Relaxed point defects in SrPbSe2 (P4/mmm)

Each is one defect in a periodic cell, named by the atoms that it adds and removes. Nearby atoms may have rearranged, and its site needn't be the most stable one. Unless it was free, the lattice is the bulk crystal's, which may come from another functional.

One Pb vacancy (Pb15Se32Sr16), relaxed in r2SCAN+rVV10:
63
Lattice="-8.7577 -8.7577 0 8.7577 -8.7577 0 0 26.273 12.3782" pbc="T T T"
Sr 0.018 -13.154 0.024
Se -2.189 -10.947 0
Sr 0.001 -8.757 0.009
Sr 4.378 -8.757 0.009
Sr -4.396 -8.74 0.024
Sr -4.396 -4.396 0.024
Sr 0.001 -4.38 0.009
Sr 4.378 -4.38 0.009
Se -2.189 -2.189 0
Sr 0.018 0.018 0.024
Se 2.189 -6.568 0.06
Se -0.001 -8.758 3.095
Pb -2.286 -6.568 3.095
Pb 2.189 -6.568 3.095
Se -0.001 -4.378 3.095
Se 4.379 -4.378 3.095
Se -4.313 -4.313 3.095
Pb -6.568 -2.286 3.095
Pb -2.189 -2.189 3.095
Pb 6.568 -2.189 3.095
Pb 2.189 -2.093 3.095
Se -0.066 -0.066 3.095
Se 4.445 -0.066 3.095
Se -4.378 -0.001 3.095
Pb -2.093 2.189 3.095
Se -0.066 4.445 3.095
Se -6.568 2.189 6.129
Sr 0.001 -4.38 6.181
Sr -4.38 0.001 6.181
Sr 0.018 0.018 6.165
Sr 4.361 0.018 6.165
Se -2.191 2.189 6.196
Sr -4.38 4.378 6.181
Sr 0.018 4.361 6.165
Sr 4.361 4.361 6.165
Se -6.568 6.566 6.196
Se -2.189 6.568 6.189
Se 2.189 6.57 6.196
Se 6.568 6.568 6.189
Sr 0.001 8.759 6.181
Se -2.188 10.947 6.196
Se 2.189 2.189 6.341
Pb -6.568 10.947 9.219
Se -0.005 4.384 9.283
Pb -2.189 6.568 9.284
Pb 2.189 6.568 9.284
Se -4.374 8.753 9.283
Se -0.005 8.753 9.284
Se 4.384 8.753 9.284
Pb -2.189 10.947 9.284
Pb 2.189 10.947 9.348
Pb 6.568 10.947 9.284
Se -4.374 13.141 9.283
Se -0.005 13.141 9.284
Se 4.384 13.141 9.284
Pb -2.189 15.326 9.284
Pb 2.189 15.326 9.284
Se -0.005 17.511 9.283
Se 2.189 10.947 12.227
Se -2.191 10.947 12.371
Se -6.568 15.324 12.371
Se 2.189 15.328 12.371
Se -2.188 19.705 12.371
